Relaxed point defects in ZnZr6N4 (Cmcm)

Each is one defect in a periodic cell, named by the atoms that it adds and removes. Nearby atoms may have rearranged, and its site needn't be the most stable one. Unless it was free, the lattice is the bulk crystal's, which may come from another functional.

One interstitial Be atom (BeN40Zn10Zr60), relaxed in r2SCAN with the lattice free:
111
Lattice="8.3153 -5.5434 -0.0117 16.6307 0 0 33.2613 0.0363 17.1449" pbc="T T T"
N 9.989 -3.993 0.647
N 13.296 -3.993 0.647
N 16.63 -3.985 0.637
N 19.958 -3.988 0.626
N 23.286 -3.985 0.637
Zr 8.309 -2.449 1.348
Zr 11.643 -2.446 1.349
Zr 14.976 -2.449 1.348
Zr 18.296 -2.448 1.328
Zr 21.621 -2.448 1.328
N 6.65 -1.02 2.04
N 9.976 -1.019 2.044
N 13.31 -1.019 2.044
N 16.636 -1.02 2.04
N 19.958 -1.02 2.038
Zr 13.311 -5.12 2.53
Zr 16.629 -5.115 2.529
Zr 19.958 -5.111 2.52
Zr 23.287 -5.115 2.529
Zr 26.605 -5.12 2.53
Zn 14.966 -3.762 4.249
Zn 18.295 -3.772 4.249
Zn 21.621 -3.772 4.249
Zn 24.95 -3.762 4.249
Zn 28.273 -3.758 4.24
Zr 19.958 -1.65 4.245
Zr 13.306 -1.632 4.254
Zr 16.635 -1.641 4.256
Zr 23.282 -1.641 4.256
Zr 26.61 -1.632 4.254
Zr 19.958 -5.126 5.97
Zr 23.294 -5.119 5.96
Zr 26.624 -5.121 5.961
Zr 29.923 -5.121 5.961
Zr 33.253 -5.119 5.96
N 16.638 -1.02 6.467
N 19.958 -1.036 6.466
N 23.278 -1.02 6.467
N 26.61 -1.024 6.466
N 29.937 -1.024 6.466
Zr 24.946 -2.457 7.143
Zr 31.601 -2.457 7.143
Zr 18.298 -2.455 7.16
Zr 21.618 -2.455 7.16
Zr 28.273 -2.479 7.17
N 23.28 -3.999 7.855
N 26.6 -3.989 7.858
N 29.947 -3.989 7.858
N 33.267 -3.999 7.855
N 36.589 -4.007 7.859
Zr 16.656 0.014 8.541
Zr 19.958 0.011 8.539
Zr 23.26 0.014 8.541
Zr 26.606 0.002 8.539
Zr 29.941 0.002 8.539
N 21.633 -1.537 9.207
N 24.928 -1.512 9.185
N 28.273 -1.494 9.19
N 31.619 -1.512 9.185
N 34.914 -1.537 9.207
Zr 33.257 -3.065 9.886
Zr 36.589 -3.087 9.896
Zr 39.921 -3.065 9.886
Zr 26.555 -3.019 9.866
Zr 29.992 -3.019 9.866
N 31.607 -4.51 10.599
N 34.931 -4.507 10.589
N 38.246 -4.507 10.589
N 41.571 -4.51 10.599
Be 28.273 -4.524 10.898
Zr 24.948 -0.389 11.08
Zr 28.273 -0.43 11.118
Zr 31.599 -0.389 11.08
Zr 34.842 -0.492 11.155
Zr 38.336 -0.492 11.155
N 36.589 -0.018 12.482
Zr 31.612 -3.855 12.81
Zr 34.874 -3.911 12.811
Zr 38.304 -3.911 12.811
Zr 41.566 -3.855 12.81
Zn 36.589 -1.962 12.833
Zn 33.214 -1.744 12.881
Zn 39.964 -1.744 12.881
Zn 30.064 -1.631 12.857
Zn 43.114 -1.631 12.857
Zr 44.904 -3.559 13.073
Zr 34.989 -0.337 14.478
Zr 38.188 -0.337 14.478
Zr 44.904 -0.378 14.56
Zr 31.629 -0.331 14.59
Zr 41.549 -0.331 14.59
N 38.252 -4.453 15.049
N 51.556 -4.453 15.049
N 41.594 -4.446 15.05
N 48.214 -4.446 15.05
N 44.904 -4.406 15.133
Zr 36.589 -3.019 15.72
Zr 39.906 -3.004 15.75
Zr 49.902 -3.004 15.75
Zr 43.203 -3.001 15.776
Zr 46.605 -3.001 15.776
N 34.925 -1.465 16.417
N 38.253 -1.465 16.417
N 41.563 -1.47 16.463
N 44.904 -1.462 16.472
N 48.245 -1.47 16.463
Zr 41.591 -5.492 17.103
Zr 44.904 -5.491 17.098
Zr 48.217 -5.492 17.103
Zr 51.554 -5.478 17.118
Zr 54.884 -5.478 17.118

One interstitial Fe atom (FeN40Zn10Zr60), relaxed in r2SCAN with the lattice free:
111
Lattice="8.2821 -5.5099 -0.0327 16.5642 0 0 33.1284 0.1006 17.3737" pbc="T T T"
Zr 14.899 -5.49 0.011
Zr 18.209 -5.466 0.002
Zr 21.526 -5.466 0.002
Zr 24.836 -5.49 0.011
Zr 11.586 -5.504 0.056
N 9.924 -3.963 0.735
N 13.247 -3.963 0.735
N 19.868 -3.954 0.665
N 16.553 -3.948 0.669
N 23.182 -3.948 0.669
Zr 8.259 -2.424 1.419
Zr 14.912 -2.424 1.419
Zr 18.208 -2.427 1.382
Zr 21.527 -2.427 1.382
Zr 11.586 -2.42 1.464
N 6.611 -1.005 2.112
N 9.926 -0.989 2.116
N 13.245 -0.989 2.116
N 16.56 -1.005 2.112
N 19.868 -1.022 2.131
Zr 13.245 -5.09 2.614
Zr 16.553 -5.072 2.577
Zr 19.868 -5.051 2.592
Zr 23.182 -5.072 2.577
Zr 26.49 -5.09 2.614
Zn 18.19 -3.759 4.324
Zn 21.545 -3.759 4.324
Zn 14.903 -3.745 4.321
Zn 24.832 -3.745 4.321
Zn 28.15 -3.733 4.325
Zr 19.868 -1.66 4.326
Zr 13.244 -1.612 4.335
Zr 16.549 -1.625 4.329
Zr 23.186 -1.625 4.329
Zr 26.491 -1.612 4.335
Zr 19.868 -5.084 6.045
Zr 26.49 -5.103 6.021
Zr 29.809 -5.103 6.021
Zr 23.181 -5.095 6.052
Zr 33.119 -5.095 6.052
N 19.868 -1.05 6.515
N 16.554 -1.029 6.561
N 23.181 -1.029 6.561
N 26.494 -1.019 6.574
N 29.806 -1.019 6.574
Zr 28.15 -2.45 7.245
Zr 18.209 -2.459 7.252
Zr 21.527 -2.459 7.252
Zr 24.835 -2.452 7.263
Zr 31.464 -2.452 7.263
N 26.484 -3.995 7.917
N 29.816 -3.995 7.917
N 23.177 -3.985 7.955
N 33.123 -3.985 7.955
N 36.432 -3.996 7.956
Zr 19.868 -0.045 8.582
Zr 23.195 -0.006 8.648
Zr 33.104 -0.006 8.648
Zr 26.495 -0.006 8.671
Zr 29.805 -0.006 8.671
N 21.516 -1.542 9.292
N 24.834 -1.526 9.326
N 28.15 -1.526 9.298
N 31.465 -1.526 9.326
N 34.784 -1.542 9.292
Zr 26.465 -3.059 9.937
Zr 29.834 -3.059 9.937
Zr 33.118 -3.069 10.006
Zr 36.432 -3.082 10.005
Zr 39.745 -3.069 10.006
N 28.15 -4.576 10.45
N 31.488 -4.484 10.709
N 34.779 -4.482 10.731
N 38.084 -4.482 10.731
N 41.376 -4.484 10.709
Zr 34.731 -0.451 11.187
Zr 38.133 -0.451 11.187
Zr 28.15 -0.435 11.244
Zr 24.843 -0.418 11.268
Zr 31.457 -0.418 11.268
Zr 44.714 -3.914 12.473
Zr 31.445 -3.809 12.954
Zr 34.794 -3.821 12.97
Zr 38.07 -3.821 12.97
Zr 41.419 -3.809 12.954
Zn 36.432 -1.622 13.041
Zn 29.798 -1.66 13.061
Zn 33.144 -1.654 13.094
Zn 39.72 -1.654 13.094
Zn 43.066 -1.66 13.061
Fe 44.714 -2.978 14.326
Zr 31.473 -0.262 14.788
Zr 41.39 -0.262 14.788
Zr 44.714 -0.32 14.841
Zr 34.814 -0.206 14.803
Zr 38.05 -0.206 14.803
N 38.096 -4.35 15.271
N 41.409 -4.334 15.281
N 48.019 -4.334 15.281
N 51.332 -4.35 15.271
N 44.714 -4.378 15.563
Zr 36.432 -2.937 15.963
Zr 39.735 -2.918 15.98
Zr 49.693 -2.918 15.98
Zr 42.986 -2.889 16.142
Zr 46.442 -2.889 16.142
N 34.786 -1.375 16.695
N 38.077 -1.375 16.695
N 41.373 -1.366 16.723
N 48.055 -1.366 16.723
N 44.714 -1.339 16.832
